Relaxed surfaces of Zr3Sc2N4 (C2/m)

Miller indices refer to the conventional cell with roughly a = 10.7 Å, b = 3.2 Å, c = 7.9 Å, beta = 119.5°. A slab's termination, or an adsorbate's site, needn't be the most stable one. Unless it was free, the lattice is the bulk crystal's, which may come from another functional.

A (31-2) slab (20 N, 10 Sc and 15 Zr atoms), relaxed in r2SCAN:
45
Lattice="7.1812 0 0 -0.0355 7.2281 0 0 0 24.294" pbc="T T F"
N 5.001 6.519 7.447
Zr 5.649 4.464 7.535
N 2.134 0.737 7.591
Sc 4.207 1.427 7.64
N 3.582 3.638 7.563
N 0.667 5.06 7.568
Sc 1.5 2.964 7.657
Zr 2.855 5.783 7.695
Zr 0.009 7.127 7.678
N 4.287 1.481 9.815
N 1.425 2.909 9.838
N 2.816 5.784 9.843
Zr 4.985 6.548 9.788
Zr 2.156 0.741 9.891
Zr 6.467 2.109 9.921
Sc 3.534 3.61 9.88
Sc 0.738 5.075 9.903
N -0.017 7.209 9.859
Sc 0.05 0.024 12.149
Zr 4.285 1.509 12.058
Zr 1.42 2.899 12.147
N 3.564 3.647 12.12
N 0.698 5.073 12.141
Sc 2.789 5.774 12.145
N 2.141 0.725 12.153
N 6.456 2.151 12.174
Zr 5.736 4.289 12.236
Sc 2.101 0.723 14.391
Sc 6.486 2.188 14.414
Zr 3.553 3.689 14.373
Zr 0.683 5.056 14.403
N 2.821 5.817 14.435
N 0.023 0.014 14.451
N 1.414 2.888 14.456
N 5.733 4.317 14.479
Zr 5 6.478 14.506
Zr 7.165 0.014 16.599
Sc 1.339 2.834 16.637
Zr 2.794 5.899 16.616
N 2.172 0.738 16.726
N 6.438 2.16 16.731
Sc 5.813 4.371 16.654
N 0.705 5.06 16.703
Zr 4.371 1.334 16.759
N 4.984 6.506 16.847

A (101) slab (20 N, 10 Sc and 15 Zr atoms), relaxed in r2SCAN:
45
Lattice="3.2371 0 0 0 16.1665 0 0 0 24.2117" pbc="T T F"
N 1.619 4.795 7.522
N 1.619 11.28 7.534
N 1.619 14.562 7.505
Zr 0 3.363 7.624
N 1.619 8.076 7.597
Sc 0 12.859 7.639
Zr 0 15.981 7.633
Sc 0 6.532 7.652
Zr 0 9.712 7.679
N 0 0.029 9.822
N 0 3.239 9.773
N 0 6.47 9.796
Sc 1.619 8.069 9.82
N 0 9.657 9.802
Sc 1.619 1.586 9.89
Zr 1.619 4.872 9.866
Zr 1.619 11.233 9.901
Zr 1.619 14.612 9.863
Sc 0 3.227 11.996
Zr 0 0 12.106
N 1.619 1.611 12.082
N 1.619 4.779 12.088
Zr 0 6.362 12.106
Zr 0 9.805 12.106
N 1.619 11.388 12.124
N 1.619 14.556 12.13
Sc 0 12.94 12.216
Zr 1.619 1.555 14.349
Zr 1.619 4.934 14.311
Zr 1.619 11.295 14.345
Sc 1.619 14.581 14.322
N 0 6.51 14.41
Sc 1.619 8.098 14.392
N 0 9.697 14.416
N 0 12.928 14.439
N 0 16.138 14.39
Zr 0 6.455 16.533
Zr 0 0.186 16.578
Sc 0 3.308 16.572
N 1.619 8.091 16.615
Sc 0 9.635 16.56
Zr 0 12.804 16.588
N 1.619 1.605 16.706
N 1.619 4.887 16.678
N 1.619 11.371 16.689

A (001) slab (8 N, 4 Sc and 6 Zr atoms), relaxed in r2SCAN:
18
Lattice="3.2371 0 0 -1.6185 5.3544 0 0 0 27.2436" pbc="T T F"
Zr 0 2.945 7.604
N 1.619 4.304 8.157
Sc 1.619 0.39 8.832
N 0 1.923 9.456
Zr 1.619 3.383 10.248
N 0 4.861 10.85
Sc 0 0.972 11.485
N 1.619 2.363 12.246
Zr 0 3.794 12.902
Zr 1.619 1.561 14.342
N 0 2.991 14.998
Sc 1.619 4.383 15.758
N 1.619 0.493 16.393
Zr 0 1.972 16.996
N 1.619 3.431 17.788
Sc 0 4.964 18.412
N 0 1.05 19.087
Zr 1.619 2.409 19.64

A (20-1) slab (12 N, 6 Sc and 9 Zr atoms), relaxed in r2SCAN:
27
Lattice="3.2371 0 0 1.6185 6.9964 0 0 0 29.6507" pbc="T T F"
Sc 3.237 2.373 7.612
N 3.237 4.412 8.155
Zr 3.237 6.52 8.537
N 1.619 1.886 8.947
Zr 1.619 4.049 9.602
N 1.619 6.267 10.094
Zr 3.237 1.477 10.491
N 3.237 3.687 11.186
Sc 3.237 5.825 11.669
Sc 1.619 3.353 12.732
N 1.619 5.507 13.248
Zr 3.237 0.693 13.877
N 3.237 2.928 14.263
Zr 3.237 5.129 14.825
N 1.619 0.333 15.387
Zr 1.619 2.568 15.774
N 1.619 4.75 16.403
Sc 1.619 6.904 16.919
Sc 3.237 4.432 17.982
N 3.237 6.57 18.465
Zr 1.619 1.783 19.16
N 1.619 3.99 19.556
Zr 1.619 6.208 20.048
N 3.237 1.375 20.704
Zr 3.237 3.737 21.114
N 3.237 5.845 21.496
Sc 1.619 0.888 22.038

A (201) slab (16 N, 8 Sc and 12 Zr atoms), relaxed in r2SCAN:
36
Lattice="3.2371 0 0 1.6185 11.5418 0 0 0 27.0392" pbc="T T F"
Zr 3.237 1.051 7.599
N 3.237 11.182 7.753
Sc 1.619 9.619 8.237
N 3.237 8.062 8.448
Zr 1.619 6.573 8.869
N 3.237 5.005 9.117
Sc 1.619 3.454 9.356
N 3.237 1.823 9.617
Zr 1.619 0.265 10.019
Zr 3.237 8.482 10.765
N 1.619 6.918 10.971
Sc 3.237 5.369 11.271
N 1.619 3.792 11.562
Zr 3.237 2.228 11.885
N 1.619 0.644 12.235
Sc 1.619 10.616 12.655
N 3.237 9.076 12.926
Zr 1.619 7.536 13.197
Zr 1.619 4.158 13.842
N 3.237 2.617 14.113
Sc 1.619 1.078 14.385
N 1.619 11.049 14.804
Zr 3.237 9.466 15.154
N 1.619 7.902 15.477
Sc 3.237 6.325 15.768
N 1.619 4.776 16.068
Zr 3.237 3.212 16.275
Zr 1.619 11.428 17.02
N 3.237 9.87 17.422
Sc 1.619 8.24 17.683
N 3.237 6.689 17.922
Zr 1.619 5.121 18.17
N 3.237 3.632 18.592
Sc 1.619 2.075 18.802
N 3.237 0.512 19.287
Zr 3.237 10.643 19.44

A (20-5) slab (28 N, 14 Sc and 21 Zr atoms), relaxed in r2SCAN:
63
Lattice="3.2371 0 0 -1.6185 23.8433 0 0 0 29.6326" pbc="T T F"
Zr 0 4.39 7.721
N 1.619 5.614 8.496
Zr 1.619 9.689 9.118
N 0 3.12 9.26
Sc 0 6.881 9.536
N 0 10.847 10.053
Zr 1.619 4.254 10.334
N 1.619 8.184 10.589
Zr 0 14.857 10.711
Sc 0 1.674 10.813
Sc 1.619 12.028 11.099
N 0 5.513 11.269
N 1.619 15.966 11.616
N 1.619 2.651 11.848
Zr 0 9.356 11.781
N 0 13.328 12.159
Zr 1.619 20.001 12.222
Sc 1.619 6.705 12.278
Sc 0 17.181 12.71
N 1.619 10.595 12.783
Zr 0 3.863 12.948
N 0 21.111 13.094
N 0 7.804 13.411
Zr 1.619 14.491 13.367
Zr 1.619 1.296 13.625
N 1.619 18.407 13.703
Sc 0 11.812 13.8
Sc 1.619 22.295 14.228
Zr 1.619 8.975 14.45
N 0 15.736 14.396
N 0 2.465 14.694
Zr 0 19.615 14.816
N 1.619 12.921 14.939
Zr 0 6.411 15.183
N 0 23.494 15.237
Sc 1.619 16.934 15.405
Sc 1.619 3.574 15.832
N 1.619 20.823 15.929
Zr 0 14.09 16.007
N 1.619 7.582 16.222
Zr 0 0.895 16.266
N 0 18.118 16.538
Zr 1.619 11.523 16.684
N 0 4.791 16.85
Sc 0 22.049 16.922
Sc 0 8.681 17.355
Zr 1.619 19.228 17.41
N 1.619 2.058 17.474
N 0 12.735 17.784
Zr 1.619 6.03 17.852
N 1.619 23.263 18.016
N 1.619 9.873 18.364
Sc 0 3.358 18.534
Sc 1.619 13.712 18.82
Zr 1.619 0.529 18.922
N 0 7.202 19.043
Zr 0 11.132 19.298
N 1.619 4.539 19.58
Sc 1.619 8.505 20.097
N 1.619 12.266 20.372
Zr 0 5.697 20.514
N 0 9.772 21.137
Zr 1.619 10.996 21.912

A (31-1) slab (20 N, 10 Sc and 15 Zr atoms), relaxed in r2SCAN:
45
Lattice="7.1812 0 0 2.1533 6.9 0 0 0 26.6224" pbc="T T F"
Zr 7.613 4.613 7.48
N 7.674 6.63 7.753
Sc 5.628 1.924 8.123
N 5.731 4.307 8.241
Zr 5.7 6.567 8.69
N 3.618 1.909 8.798
Sc 3.692 4.193 9.03
N 3.609 6.449 9.262
Zr 1.491 1.747 9.477
Zr 8.66 6.386 9.76
N 6.46 1.78 10.118
Sc 6.441 4.035 10.46
N 6.449 6.312 10.668
Zr 4.343 1.68 10.946
N 4.337 3.964 11.143
Sc 4.367 6.233 11.441
N 2.17 1.597 11.627
Zr 2.217 3.818 11.948
Zr 7.178 1.607 12.235
N 7.217 3.834 12.554
Sc 7.17 6.073 12.832
N 5.064 1.433 13.07
Zr 5.068 3.726 13.311
N 5.071 6.019 13.553
Sc 2.965 1.379 13.79
N 2.918 3.618 14.068
Zr 2.957 5.845 14.387
Zr 7.918 3.634 14.674
N 7.965 5.855 14.995
Sc 5.768 1.219 15.181
N 5.798 3.488 15.48
Zr 5.792 5.772 15.677
N 3.686 1.14 15.955
Sc 3.695 3.417 16.162
N 3.675 5.672 16.504
Zr 1.475 1.066 16.863
Zr 8.644 5.705 17.145
N 6.527 1.003 17.36
Sc 6.443 3.259 17.593
N 6.518 5.543 17.825
Zr 4.435 0.885 17.932
N 4.404 3.145 18.381
Sc 4.507 5.528 18.499
N 2.461 0.822 18.869
Zr 2.522 2.839 19.143

A (11-1) slab (16 N, 8 Sc and 12 Zr atoms), relaxed in r2SCAN:
36
Lattice="5.5937 0 0 -0.8911 7.1257 0 0 0 26.302" pbc="T T F"
Sc 4.497 2.108 7.659
N 3.636 4.02 7.892
Zr 2.812 5.995 8.075
N 2.865 1.062 8.408
Zr 1.943 3.149 8.834
N 1.051 5.219 8.937
Zr 1.115 0.154 9.24
N -0.013 2.174 9.528
Sc 4.767 4.211 9.842
Sc 3.75 1.243 10.524
N 2.837 3.236 10.78
Zr 1.855 5.293 11.079
N 1.889 0.245 11.358
Zr 0.937 2.289 11.66
N 0.004 4.337 11.952
Zr -0.792 6.428 12.299
N 4.672 1.322 12.554
Sc 3.766 3.308 12.836
Sc 2.783 0.408 13.466
N 1.877 2.394 13.748
Zr 0.856 4.414 14.003
N 0.061 6.505 14.35
Zr 0.019 1.427 14.642
N 4.66 3.471 14.944
Zr 3.803 5.549 15.223
N 3.712 0.48 15.522
Sc 2.8 2.473 15.778
Sc 0.892 6.631 16.46
N 0.969 1.542 16.774
Zr -0.159 3.562 17.062
N 4.608 5.623 17.365
Zr 4.607 0.567 17.468
N 3.685 2.654 17.894
Zr 2.847 4.847 18.227
N 2.022 6.822 18.41
Sc 2.053 1.608 18.643
